Relaxed structures from a DFT study of the coincidence interface of Cu(111) with Si-terminated 3C-SiC(111)

They can include metastable forms and reference structures, such as a clean host or a free molecule. Learned potentials proposed many of the starting structures, and made any amorphous part.

A slab (C36Cu51Si36), relaxed in r2SCAN with the first 18 atoms held:
123
Lattice="8.8487 2.1895 0 -6.3205 6.5684 0 0 0 29.047" pbc="T T F"
Si -2.094 2.176 22.42
Si 0.855 2.905 22.42
Si 3.805 3.635 22.42
Si -4.201 4.365 22.42
Si -1.252 5.095 22.42
Si 1.698 5.825 22.42
Si -6.308 6.555 22.42
Si -3.358 7.284 22.42
Si -0.409 8.014 22.42
C 1.277 1.203 23.049
C 4.226 1.932 23.049
C 7.176 2.662 23.049
C -0.83 3.392 23.049
C 2.119 4.122 23.049
C 5.069 4.852 23.049
C -2.937 5.581 23.049
C 0.013 6.311 23.049
C 2.962 7.041 23.049
Cu 0.332 1.531 6.439
Cu 2.856 1.518 6.435
Cu 5.386 1.517 6.422
Cu -3.469 3.712 6.439
Cu -0.934 3.719 6.444
Cu 1.581 3.715 6.438
Cu 4.108 3.714 6.416
Cu 6.654 3.726 6.426
Cu -2.198 5.89 6.437
Cu 0.324 5.9 6.443
Cu 2.84 5.907 6.435
Cu 1.589 8.098 6.446
Cu -4.731 5.9 6.461
Cu 5.382 2.988 8.426
Cu 1.593 0.8 8.488
Cu -2.191 2.994 8.474
Cu 0.332 3.007 8.502
Cu 2.846 2.986 8.454
Cu 7.924 3.006 8.472
Cu -3.459 5.159 8.493
Cu -0.921 5.158 8.51
Cu 1.561 5.171 8.495
Cu 4.096 5.174 8.454
Cu -2.196 7.339 8.457
Cu 0.322 7.36 8.474
Cu 2.842 7.361 8.496
Cu 0.335 0.084 10.541
Cu 4.122 2.248 10.459
Cu -0.905 2.297 10.53
Cu 1.6 2.273 10.524
Cu 6.651 2.276 10.48
Cu 2.806 4.445 10.49
Cu 5.373 4.45 10.47
Cu -3.456 6.6 10.525
Cu -0.931 6.607 10.521
Cu 1.546 6.624 10.542
Cu 4.088 6.622 10.53
Cu -2.17 4.425 10.556
Cu 2.884 1.483 12.533
Cu 5.438 1.55 12.503
Cu 4.069 3.689 12.476
Cu 6.616 3.788 12.514
Cu 0.325 1.535 12.621
Cu -3.525 3.73 12.571
Cu 1.552 3.692 12.604
Cu -4.739 5.892 12.634
Cu -2.175 5.909 12.623
Cu 2.801 5.878 12.582
Cu 1.599 8.14 12.584
Cu -0.955 3.723 12.742
Cu 0.325 5.909 12.696
Si 0.836 2.893 14.793
Si 3.803 3.623 14.787
Si 6.735 4.375 14.795
Si -1.245 5.109 14.806
Si 1.709 5.807 14.794
Si 4.64 6.562 14.782
Si -3.353 7.283 14.781
Si -0.392 8.021 14.791
Si 2.538 8.743 14.774
C 1.276 1.196 15.445
C -0.841 3.396 15.448
C 2.114 4.104 15.444
C -2.937 5.583 15.449
C 0.025 6.314 15.447
C 2.958 7.04 15.449
C 4.235 1.925 15.452
C 7.18 2.673 15.454
C 5.054 4.856 15.454
Si 1.275 1.201 17.346
Si 4.23 1.93 17.345
Si 7.176 2.666 17.347
Si 2.116 4.113 17.346
Si 5.063 4.853 17.347
Si -2.935 5.583 17.349
Si 2.96 7.039 17.347
Si -0.836 3.394 17.352
Si 0.018 6.311 17.35
C -0.409 1.692 17.973
C 2.542 2.414 17.972
C 5.489 3.15 17.974
C -2.52 3.879 17.975
C 0.433 4.606 17.972
C 3.377 5.335 17.972
C -4.623 6.067 17.97
C -1.669 6.796 17.973
C 1.277 7.53 17.974
Si -0.409 1.69 19.877
Si 2.541 2.417 19.875
Si 5.49 3.149 19.875
Si -2.517 3.878 19.877
Si 0.433 4.607 19.877
Si 3.38 5.337 19.875
Si -4.623 6.067 19.875
Si -1.672 6.797 19.876
Si 1.276 7.529 19.877
C -2.095 2.176 20.486
C 0.856 2.905 20.486
C 3.804 3.635 20.486
C -1.252 5.094 20.487
C 1.696 5.825 20.486
C -6.308 6.555 20.485
C 4.645 6.554 20.485
C -3.358 7.283 20.485
C -0.409 8.015 20.487

A slab (C36Cu52Si36), relaxed in r2SCAN with the first 18 atoms held:
124
Lattice="8.8487 2.1895 0 -6.3205 6.5684 0 0 0 29.047" pbc="T T F"
Si -2.098 2.186 22.42
Si 0.852 2.916 22.42
Si 3.801 3.646 22.42
Si -4.205 4.376 22.42
Si -1.255 5.106 22.42
Si 1.695 5.835 22.42
Si -6.311 6.565 22.42
Si -3.362 7.295 22.42
Si -0.412 8.025 22.42
C 1.273 1.213 23.049
C 4.223 1.943 23.049
C 7.172 2.673 23.049
C -0.834 3.403 23.049
C 2.116 4.133 23.049
C 5.066 4.862 23.049
C -2.94 5.592 23.049
C 0.009 6.322 23.049
C 2.959 7.052 23.049
Cu -1.237 2.113 6.409
Cu 1.302 2.112 6.406
Cu 3.831 2.112 6.408
Cu 6.351 2.109 6.404
Cu -2.493 4.301 6.421
Cu 0.035 4.295 6.419
Cu 2.566 4.293 6.408
Cu 5.086 4.3 6.409
Cu -3.749 6.494 6.408
Cu -1.226 6.487 6.418
Cu 1.301 6.478 6.406
Cu 3.831 6.486 6.405
Cu 2.564 8.678 6.393
Cu 0.03 1.377 8.424
Cu 2.575 1.387 8.446
Cu 6.343 3.576 8.442
Cu 2.563 5.746 8.441
Cu -5.017 5.765 8.423
Cu 1.303 7.944 8.419
Cu 5.099 1.384 8.453
Cu -1.233 3.569 8.463
Cu 1.301 3.557 8.456
Cu 3.826 3.568 8.461
Cu -2.487 5.764 8.462
Cu 0.038 5.75 8.457
Cu 5.082 5.763 8.456
Cu 1.302 0.662 10.46
Cu 0.018 2.824 10.499
Cu 2.573 2.833 10.534
Cu 5.089 2.849 10.524
Cu 7.604 2.835 10.455
Cu -2.522 2.852 10.513
Cu -1.226 5.026 10.531
Cu 1.303 4.997 10.508
Cu 3.816 5.026 10.524
Cu -3.755 5.053 10.494
Cu -2.467 7.236 10.516
Cu 0.056 7.205 10.487
Cu 2.574 7.214 10.453
Cu 6.346 2.04 12.542
Cu -1.297 2.079 12.533
Cu 1.365 6.451 12.519
Cu 3.884 6.525 12.545
Cu -3.76 6.56 12.539
Cu 2.554 8.687 12.464
Cu 1.247 2.143 12.569
Cu -2.495 4.328 12.614
Cu 0.019 4.28 12.616
Cu -1.2 6.466 12.609
Cu 3.82 2.107 12.704
Cu 2.579 4.307 12.686
Cu 5.091 4.286 12.674
Si 2.944 0.732 14.791
Si 0.842 2.934 14.791
Si 3.806 3.644 14.806
Si -4.185 4.377 14.789
Si 6.752 4.363 14.787
Si -1.256 5.104 14.772
Si 1.709 5.841 14.788
Si -6.313 6.566 14.787
Si -0.42 8.005 14.791
C 1.264 1.224 15.448
C 4.219 1.938 15.449
C 7.167 2.661 15.449
C 2.118 4.137 15.45
C 2.972 7.054 15.448
C -0.843 3.403 15.451
C 5.071 4.861 15.451
C -2.936 5.6 15.451
C 0.015 6.311 15.45
Si 1.269 1.218 17.345
Si 7.17 2.667 17.345
Si -0.836 3.402 17.347
Si -2.94 5.595 17.347
Si 0.011 6.319 17.347
Si 2.964 7.053 17.344
Si 4.22 1.942 17.351
Si 2.119 4.135 17.351
Si 5.068 4.859 17.351
C -0.417 1.699 17.972
C 2.536 2.431 17.974
C 5.486 3.156 17.974
C -2.52 3.89 17.973
C 0.431 4.617 17.973
C 3.383 5.349 17.974
C -4.625 6.083 17.972
C -1.674 6.808 17.973
C 1.276 7.535 17.972
Si -0.414 1.699 19.875
Si 2.537 2.43 19.877
Si 5.487 3.158 19.877
Si -2.52 3.89 19.876
Si 0.431 4.618 19.876
Si 3.381 5.349 19.877
Si -4.626 6.08 19.875
Si -1.675 6.809 19.876
Si 1.275 7.537 19.875
C -2.099 2.186 20.486
C 0.851 2.915 20.486
C 3.801 3.646 20.487
C -4.205 4.377 20.486
C -1.255 5.105 20.486
C 1.695 5.834 20.486
C -6.311 6.565 20.486
C -3.361 7.296 20.486
C -0.411 8.024 20.486

A slab (C36Cu52Si36), relaxed in r2SCAN with the first 18 atoms held:
124
Lattice="8.8487 2.1895 0 -6.3205 6.5684 0 0 0 29.047" pbc="T T F"
Si -2.098 2.186 22.42
Si 0.852 2.916 22.42
Si 3.801 3.646 22.42
Si -4.205 4.376 22.42
Si -1.255 5.106 22.42
Si 1.695 5.835 22.42
Si -6.311 6.565 22.42
Si -3.362 7.295 22.42
Si -0.412 8.025 22.42
C 1.273 1.213 23.049
C 4.223 1.943 23.049
C 7.172 2.673 23.049
C -0.834 3.403 23.049
C 2.116 4.133 23.049
C 5.066 4.862 23.049
C -2.94 5.592 23.049
C 0.009 6.322 23.049
C 2.959 7.052 23.049
Cu -1.115 1.916 6.412
Cu 1.422 1.914 6.407
Cu 3.948 1.914 6.406
Cu 6.47 1.914 6.402
Cu -2.37 4.104 6.421
Cu 0.157 4.095 6.416
Cu 2.686 4.096 6.407
Cu 5.207 4.104 6.41
Cu -3.629 6.299 6.408
Cu -1.107 6.29 6.413
Cu 1.421 6.284 6.399
Cu 3.953 6.292 6.404
Cu 2.685 8.484 6.394
Cu 0.152 1.178 8.433
Cu 6.461 3.38 8.444
Cu -4.892 5.569 8.424
Cu 0.16 5.553 8.445
Cu 2.683 5.556 8.431
Cu -1.105 7.755 8.448
Cu 1.42 7.751 8.414
Cu 2.693 1.189 8.452
Cu -1.109 3.37 8.467
Cu 1.423 3.358 8.456
Cu 3.943 3.372 8.458
Cu -2.363 5.569 8.46
Cu 5.206 5.567 8.455
Cu 2.694 7.028 10.446
Cu 1.425 0.46 10.475
Cu 0.149 2.62 10.513
Cu 2.691 2.634 10.542
Cu 7.717 2.641 10.459
Cu -2.395 2.655 10.518
Cu 5.2 2.653 10.517
Cu -1.095 4.826 10.524
Cu 1.427 4.805 10.49
Cu 3.938 4.839 10.51
Cu -3.623 4.857 10.494
Cu -2.349 7.039 10.524
Cu 0.172 7.009 10.472
Cu 6.45 1.847 12.527
Cu 1.482 6.257 12.491
Cu 3.998 6.348 12.523
Cu 2.649 8.51 12.474
Cu -1.171 1.898 12.555
Cu 1.387 1.934 12.623
Cu -2.363 4.132 12.615
Cu 0.175 4.078 12.604
Cu 2.725 4.114 12.643
Cu 5.215 4.103 12.644
Cu -1.079 6.252 12.595
Cu -3.648 6.352 12.57
Cu 3.952 1.905 12.735
Si 2.938 0.728 14.797
Si 8.847 2.189 14.787
Si 0.846 2.934 14.79
Si 3.813 3.643 14.802
Si -4.196 4.379 14.785
Si 6.75 4.367 14.781
Si -1.263 5.098 14.776
Si 1.704 5.835 14.787
Si -0.42 8.002 14.792
C 1.259 1.222 15.448
C 4.218 1.935 15.447
C 7.161 2.663 15.449
C 2.122 4.134 15.449
C 0.01 6.307 15.448
C 2.963 7.055 15.448
C -0.841 3.401 15.451
C 5.07 4.863 15.451
C -2.942 5.596 15.452
Si 1.267 1.217 17.347
Si 7.167 2.667 17.345
Si -0.836 3.401 17.347
Si 2.12 4.133 17.349
Si 5.066 4.86 17.349
Si -2.944 5.594 17.348
Si 0.008 6.316 17.345
Si 2.959 7.052 17.343
Si 4.219 1.939 17.351
C -0.419 1.698 17.972
C 2.535 2.429 17.974
C 5.483 3.156 17.973
C -2.521 3.89 17.973
C 0.431 4.615 17.972
C 3.382 5.349 17.974
C -4.628 6.082 17.973
C -1.677 6.806 17.973
C 1.272 7.534 17.972
Si -0.415 1.698 19.875
Si 2.536 2.429 19.877
Si 5.485 3.158 19.877
Si -2.52 3.889 19.876
Si 0.431 4.617 19.876
Si 3.38 5.349 19.876
Si -4.627 6.08 19.875
Si -1.676 6.808 19.876
Si 1.273 7.536 19.874
C -2.1 2.186 20.486
C 0.85 2.914 20.486
C 3.8 3.646 20.486
C -4.205 4.377 20.486
C -1.255 5.104 20.485
C 1.694 5.834 20.486
C -6.313 6.564 20.486
C -3.362 7.295 20.486
C -0.412 8.024 20.486

A periodic cell (C36Cu90Si36), relaxed in r2SCAN with the first 31 atoms held:
162
Lattice="8.8487 2.1895 0 -6.3205 6.5684 0 0 0 24.6907" pbc="T T T"
Cu -1.25 2.238 0.907
Cu -0.014 4.308 0.896
Cu -2.566 4.429 0.896
Cu -3.741 6.535 0.907
Cu 1.226 6.544 0.907
Cu -6.311 6.565 0.908
Cu -1.185 6.579 0.896
Cu 1.317 2.078 0.958
Cu 3.895 2.175 0.987
Cu 6.401 2.279 0.958
Cu 2.481 4.3 0.987
Cu 5.029 4.463 0.987
Cu 3.686 6.581 0.958
Si -6.311 6.565 23.135
Si 5.916 1.463 23.162
Si -2.102 2.193 23.155
Si 0.854 2.906 23.162
Si 3.801 3.646 23.158
Si -4.214 4.379 23.162
Si -1.255 5.106 23.177
Si 1.691 5.828 23.155
Si -3.354 7.295 23.155
C 4.23 1.941 23.724
C 2.111 4.128 23.724
C 5.064 4.869 23.724
C 1.278 1.195 23.774
C 7.186 2.686 23.774
C -0.829 3.401 23.789
C -2.945 5.589 23.789
C 0.008 6.327 23.789
C 2.941 7.057 23.774
Cu 0.003 1.454 3.007
Cu 2.567 1.46 3.014
Cu 5.11 1.459 3.007
Cu 1.265 3.62 3.009
Cu 3.812 3.648 3.022
Cu -1.268 3.653 2.982
Cu 6.33 3.666 3.015
Cu 0.028 5.815 2.982
Cu 2.538 5.821 3.015
Cu -5.033 5.856 3.007
Cu -2.494 5.856 2.981
Cu 5.06 5.867 3.007
Cu 1.297 8.016 3.005
Cu 1.294 0.736 5.076
Cu -2.507 2.931 5.072
Cu 0.016 2.918 5.073
Cu 2.555 2.918 5.081
Cu 5.09 2.922 5.081
Cu 7.611 2.921 5.075
Cu -3.759 5.123 5.07
Cu -1.235 5.111 5.064
Cu 1.289 5.1 5.076
Cu 3.818 5.114 5.081
Cu -2.486 7.303 5.071
Cu 0.039 7.29 5.07
Cu 2.559 7.3 5.077
Cu -1.236 2.199 7.14
Cu 1.299 2.197 7.139
Cu 3.836 2.197 7.136
Cu 6.36 2.191 7.133
Cu -2.491 4.389 7.149
Cu 2.564 4.379 7.143
Cu 5.091 4.388 7.138
Cu -6.282 6.576 7.131
Cu -3.745 6.579 7.135
Cu -1.218 6.571 7.147
Cu 1.303 6.563 7.143
Cu 3.831 6.575 7.135
Cu 0.033 4.38 7.152
Cu 0.04 1.471 9.183
Cu 2.587 1.476 9.195
Cu 5.111 1.474 9.208
Cu -1.228 3.66 9.23
Cu 1.312 3.652 9.222
Cu 3.839 3.657 9.212
Cu 6.353 3.662 9.198
Cu 0.049 5.835 9.233
Cu 2.575 5.834 9.203
Cu 5.093 5.848 9.213
Cu -5.004 5.851 9.178
Cu -2.472 5.853 9.22
Cu 1.312 8.032 9.182
Cu 1.324 0.754 11.216
Cu 7.627 2.936 11.221
Cu 2.589 7.305 11.217
Cu -2.498 2.944 11.289
Cu 0.038 2.934 11.27
Cu 2.587 2.929 11.292
Cu 5.105 2.941 11.286
Cu -3.735 5.137 11.258
Cu -1.193 5.112 11.326
Cu 1.311 5.085 11.307
Cu 3.832 5.112 11.293
Cu -2.447 7.323 11.276
Cu 0.067 7.299 11.264
Cu 0.063 0.025 13.228
Cu 6.371 2.143 13.317
Cu -1.23 2.191 13.306
Cu 1.259 2.271 13.3
Cu 1.371 6.546 13.287
Cu -3.728 6.65 13.299
Cu 3.9 6.614 13.315
Cu 3.835 2.227 13.448
Cu -2.433 4.43 13.383
Cu -1.179 6.543 13.399
Cu 2.58 4.411 13.453
Cu 5.137 4.402 13.458
Si 0.848 2.898 15.525
Si 6.746 4.362 15.534
Si -1.303 5.12 15.505
Si 1.706 5.84 15.533
Si -0.428 8.004 15.541
Si 2.936 0.726 15.561
Si 3.804 3.643 15.562
Si -4.193 4.378 15.56
Si 2.535 8.747 15.552
C 1.259 1.211 16.221
C 4.214 1.935 16.207
C 7.161 2.66 16.196
C -0.838 3.415 16.154
C 2.108 4.129 16.185
C 5.069 4.858 16.209
C -2.955 5.6 16.234
C 0.003 6.302 16.18
C 2.961 7.047 16.211
Si 1.265 1.211 18.103
Si 4.216 1.94 18.108
Si 7.164 2.666 18.092
Si -0.838 3.405 18.076
Si 2.113 4.13 18.096
Si 5.065 4.856 18.108
Si -2.949 5.593 18.113
Si 0.004 6.313 18.089
Si 2.959 7.049 18.1
C -0.424 1.701 18.714
C 2.531 2.428 18.728
C 5.483 3.154 18.73
C -2.52 3.887 18.727
C 0.425 4.613 18.72
C 3.377 5.345 18.726
C -4.634 6.078 18.737
C -1.676 6.805 18.732
C 1.267 7.532 18.717
Si -0.418 1.701 20.613
Si 2.536 2.427 20.627
Si 5.485 3.158 20.628
Si -2.522 3.889 20.63
Si 0.426 4.613 20.627
Si 3.376 5.346 20.626
Si -4.629 6.077 20.623
Si -1.674 6.808 20.632
Si 1.269 7.535 20.615
C 0.846 2.907 21.25
C 3.799 3.644 21.244
C 1.687 5.836 21.247
C -6.316 6.565 21.24
C -2.096 2.187 21.25
C -4.211 4.379 21.252
C -1.256 5.104 21.265
C -3.364 7.289 21.25
C -0.407 8.025 21.253

A periodic cell (C36Cu90Si36), relaxed in r2SCAN with the first 31 atoms held:
162
Lattice="8.8487 2.1895 0 -6.3205 6.5684 0 0 0 24.6907" pbc="T T T"
Cu -1.25 2.238 0.907
Cu -0.014 4.308 0.896
Cu -2.566 4.429 0.896
Cu -3.741 6.535 0.907
Cu 1.226 6.544 0.907
Cu -6.311 6.565 0.908
Cu -1.185 6.579 0.896
Cu 1.317 2.078 0.958
Cu 3.895 2.175 0.987
Cu 6.401 2.279 0.958
Cu 2.481 4.3 0.987
Cu 5.029 4.463 0.987
Cu 3.686 6.581 0.958
Si -6.311 6.565 23.135
Si 5.916 1.463 23.162
Si -2.102 2.193 23.155
Si 0.854 2.906 23.162
Si 3.801 3.646 23.158
Si -4.214 4.379 23.162
Si -1.255 5.106 23.177
Si 1.691 5.828 23.155
Si -3.354 7.295 23.155
C 4.23 1.941 23.724
C 2.111 4.128 23.724
C 5.064 4.869 23.724
C 1.278 1.195 23.774
C 7.186 2.686 23.774
C -0.829 3.401 23.789
C -2.945 5.589 23.789
C 0.008 6.327 23.789
C 2.941 7.057 23.774
Cu -0.011 1.453 3.005
Cu 2.555 1.461 3.015
Cu 5.097 1.458 3.007
Cu 1.253 3.619 3.007
Cu 3.799 3.648 3.023
Cu -1.281 3.652 2.982
Cu 6.316 3.665 3.014
Cu 0.016 5.816 2.981
Cu 2.526 5.822 3.014
Cu -5.046 5.856 3.005
Cu -2.506 5.857 2.982
Cu 5.046 5.869 3.006
Cu 1.284 8.016 3.006
Cu 1.269 0.736 5.075
Cu -2.534 2.93 5.071
Cu -0.008 2.917 5.069
Cu 2.531 2.918 5.084
Cu 5.064 2.921 5.083
Cu 7.586 2.92 5.074
Cu -3.785 5.125 5.07
Cu -1.26 5.112 5.061
Cu 1.265 5.098 5.072
Cu 3.794 5.114 5.082
Cu -2.512 7.304 5.073
Cu 0.014 7.291 5.069
Cu 2.536 7.299 5.074
Cu 0.002 0.005 7.128
Cu -1.274 2.199 7.133
Cu 1.263 2.194 7.138
Cu 3.799 2.198 7.144
Cu 6.323 2.191 7.137
Cu -2.529 4.39 7.142
Cu -0.001 4.378 7.144
Cu 2.53 4.377 7.144
Cu 5.052 4.387 7.142
Cu -3.782 6.583 7.138
Cu -1.255 6.572 7.146
Cu 1.269 6.562 7.134
Cu 3.796 6.577 7.134
Cu -0.011 1.469 9.177
Cu 2.539 1.479 9.205
Cu 5.063 1.475 9.215
Cu 1.266 3.646 9.217
Cu -1.275 3.66 9.216
Cu 3.789 3.656 9.229
Cu 6.307 3.664 9.195
Cu 0.006 5.835 9.218
Cu 2.531 5.833 9.199
Cu -5.053 5.853 9.178
Cu -2.521 5.852 9.214
Cu 5.044 5.85 9.212
Cu 1.267 8.025 9.179
Cu 1.267 0.758 11.216
Cu 7.567 2.924 11.211
Cu 2.535 7.297 11.217
Cu -2.563 2.946 11.278
Cu -0.023 2.919 11.259
Cu 2.547 2.916 11.327
Cu 5.049 2.94 11.299
Cu -3.798 5.143 11.257
Cu -1.269 5.123 11.302
Cu 1.269 5.087 11.282
Cu 3.78 5.103 11.305
Cu -2.505 7.331 11.274
Cu 0.005 7.3 11.262
Cu 0.007 0.014 13.221
Cu -1.36 2.166 13.289
Cu 1.203 2.217 13.314
Cu 6.298 2.155 13.305
Cu 1.302 6.558 13.303
Cu 3.83 6.6 13.326
Cu -3.769 6.688 13.276
Cu -2.542 4.442 13.39
Cu -0.028 4.371 13.381
Cu -1.254 6.6 13.394
Cu 2.527 4.371 13.472
Cu 5.012 4.359 13.462
Si 3.813 3.665 15.532
Si -1.256 5.103 15.541
Si -6.312 6.564 15.548
Si -3.373 7.28 15.516
Si -0.422 8 15.522
Si 0.852 2.93 15.551
Si -4.171 4.372 15.561
Si 6.748 4.353 15.555
Si 1.702 5.843 15.552
C 4.208 1.945 16.145
C 1.269 1.217 16.198
C 7.167 2.651 16.203
C -0.837 3.396 16.204
C 2.122 4.14 16.202
C 5.078 4.862 16.223
C -2.931 5.595 16.222
C 0.012 6.312 16.212
C 2.976 7.051 16.201
Si 1.273 1.214 18.093
Si 4.218 1.943 18.072
Si 7.172 2.662 18.094
Si -0.834 3.399 18.104
Si 2.121 4.135 18.105
Si 5.072 4.859 18.114
Si -2.935 5.592 18.108
Si 0.012 6.318 18.103
Si 2.968 7.05 18.098
C -0.414 1.694 18.723
C 2.539 2.428 18.719
C 5.487 3.151 18.721
C -2.515 3.89 18.741
C 0.432 4.615 18.733
C 3.384 5.349 18.732
C -4.623 6.081 18.726
C -1.673 6.814 18.725
C 1.28 7.532 18.725
Si -0.412 1.698 20.617
Si 2.541 2.427 20.622
Si 5.487 3.156 20.623
Si -2.519 3.891 20.636
Si 0.431 4.614 20.632
Si 3.38 5.348 20.629
Si -4.624 6.079 20.619
Si -1.672 6.812 20.628
Si 1.276 7.536 20.619
C -2.093 2.185 21.25
C 3.803 3.644 21.243
C -6.31 6.564 21.243
C -3.361 7.29 21.249
C 0.851 2.907 21.251
C -4.208 4.381 21.254
C -1.254 5.107 21.266
C 1.691 5.837 21.251
C -0.402 8.025 21.253

A periodic cell (C36Cu90Si36), relaxed in r2SCAN with the first 31 atoms held:
162
Lattice="8.8487 2.1895 0 -6.3205 6.5684 0 0 0 24.6907" pbc="T T T"
Cu -1.25 2.238 0.907
Cu -0.014 4.308 0.896
Cu -2.566 4.429 0.896
Cu -3.741 6.535 0.907
Cu 1.226 6.544 0.907
Cu -6.311 6.565 0.908
Cu -1.185 6.579 0.896
Cu 1.317 2.078 0.958
Cu 3.895 2.175 0.987
Cu 6.401 2.279 0.958
Cu 2.481 4.3 0.987
Cu 5.029 4.463 0.987
Cu 3.686 6.581 0.958
Si -6.311 6.565 23.135
Si 5.916 1.463 23.162
Si -2.102 2.193 23.155
Si 0.854 2.906 23.162
Si 3.801 3.646 23.158
Si -4.214 4.379 23.162
Si -1.255 5.106 23.177
Si 1.691 5.828 23.155
Si -3.354 7.295 23.155
C 4.23 1.941 23.724
C 2.111 4.128 23.724
C 5.064 4.869 23.724
C 1.278 1.195 23.774
C 7.186 2.686 23.774
C -0.829 3.401 23.789
C -2.945 5.589 23.789
C 0.008 6.327 23.789
C 2.941 7.057 23.774
Cu -0.021 1.475 3.006
Cu 2.544 1.482 3.018
Cu 5.087 1.477 3.011
Cu 1.243 3.641 3.008
Cu -1.292 3.673 2.981
Cu 3.789 3.669 3.023
Cu 6.307 3.685 3.014
Cu 0.005 5.837 2.984
Cu 2.513 5.843 3.015
Cu -5.058 5.877 3.006
Cu -2.517 5.877 2.982
Cu 5.035 5.888 3.005
Cu 1.273 8.035 3.008
Cu 1.245 0.776 5.078
Cu -2.554 2.971 5.067
Cu -0.029 2.96 5.069
Cu 2.511 2.961 5.084
Cu 5.046 2.961 5.083
Cu 7.565 2.959 5.075
Cu 1.244 5.141 5.078
Cu -3.808 5.165 5.069
Cu -1.28 5.152 5.062
Cu 3.772 5.156 5.082
Cu -2.533 7.342 5.077
Cu -0.005 7.33 5.078
Cu 2.513 7.34 5.082
Cu -0.032 0.065 7.139
Cu 6.296 2.247 7.142
Cu -1.304 2.258 7.128
Cu 1.233 2.26 7.135
Cu 3.772 2.255 7.141
Cu -0.034 4.442 7.149
Cu 2.5 4.441 7.148
Cu 5.024 4.448 7.135
Cu -2.561 4.45 7.138
Cu -3.818 6.639 7.139
Cu 3.762 6.636 7.143
Cu -1.287 6.629 7.153
Cu 1.239 6.621 7.152
Cu 5.024 1.548 9.216
Cu -0.049 1.556 9.173
Cu 2.497 1.557 9.193
Cu -1.321 3.74 9.207
Cu 1.226 3.739 9.218
Cu 3.757 3.737 9.217
Cu 6.27 3.739 9.19
Cu -5.099 5.928 9.191
Cu -2.571 5.929 9.219
Cu -0.036 5.917 9.242
Cu 2.49 5.913 9.226
Cu 5.005 5.927 9.21
Cu 1.226 8.102 9.203
Cu 1.211 0.855 11.209
Cu -0.071 3.035 11.245
Cu 7.527 3.021 11.216
Cu -2.608 3.036 11.265
Cu 2.487 3.031 11.283
Cu 5.011 3.037 11.289
Cu -3.863 5.226 11.267
Cu -1.323 5.22 11.302
Cu 1.216 5.221 11.332
Cu 3.729 5.207 11.313
Cu -2.559 7.42 11.271
Cu -0.03 7.395 11.294
Cu 2.467 7.385 11.263
Cu -0.055 0.12 13.214
Cu -1.382 2.27 13.282
Cu 6.269 2.26 13.321
Cu 1.161 2.368 13.287
Cu -3.853 6.761 13.284
Cu 3.723 2.337 13.422
Cu -2.592 4.524 13.381
Cu -0.08 4.516 13.38
Cu -1.292 6.7 13.384
Cu 3.735 6.723 13.352
Cu 4.977 4.514 13.48
Cu 2.42 4.577 13.47
Si 6.761 4.344 15.548
Si -4.163 4.351 15.542
Si -1.24 5.084 15.515
Si 1.738 5.768 15.519
Si -3.358 7.282 15.548
Si -0.418 7.994 15.526
Si 2.547 8.734 15.528
Si 0.853 2.907 15.558
Si 3.807 3.617 15.573
C 1.275 1.194 16.203
C 4.232 1.914 16.218
C 7.177 2.641 16.194
C -0.833 3.385 16.208
C 2.131 4.092 16.238
C 5.079 4.837 16.209
C -2.918 5.579 16.203
C 0.048 6.293 16.155
C 2.976 7.022 16.164
Si 1.278 1.198 18.095
Si 4.229 1.925 18.11
Si 7.178 2.653 18.09
Si -0.83 3.387 18.101
Si 2.127 4.111 18.122
Si 5.075 4.844 18.11
Si -2.927 5.576 18.098
Si 0.03 6.302 18.078
Si 2.97 7.032 18.08
C -0.409 1.683 18.722
C 2.543 2.407 18.739
C 5.496 3.142 18.73
C -2.513 3.876 18.734
C 0.436 4.603 18.729
C 3.389 5.336 18.728
C -4.618 6.062 18.714
C -1.657 6.789 18.722
C 1.286 7.52 18.711
Si -0.409 1.691 20.617
Si 2.543 2.416 20.631
Si 5.493 3.151 20.628
Si -2.517 3.883 20.633
Si 0.433 4.608 20.631
Si 3.384 5.341 20.628
Si -4.621 6.068 20.614
Si -1.664 6.797 20.628
Si 1.279 7.527 20.612
C 3.805 3.638 21.244
C 1.694 5.831 21.248
C -6.307 6.556 21.238
C -3.356 7.278 21.247
C -0.399 8.018 21.25
C -2.088 2.18 21.251
C 0.853 2.901 21.252
C -4.205 4.374 21.253
C -1.251 5.097 21.267
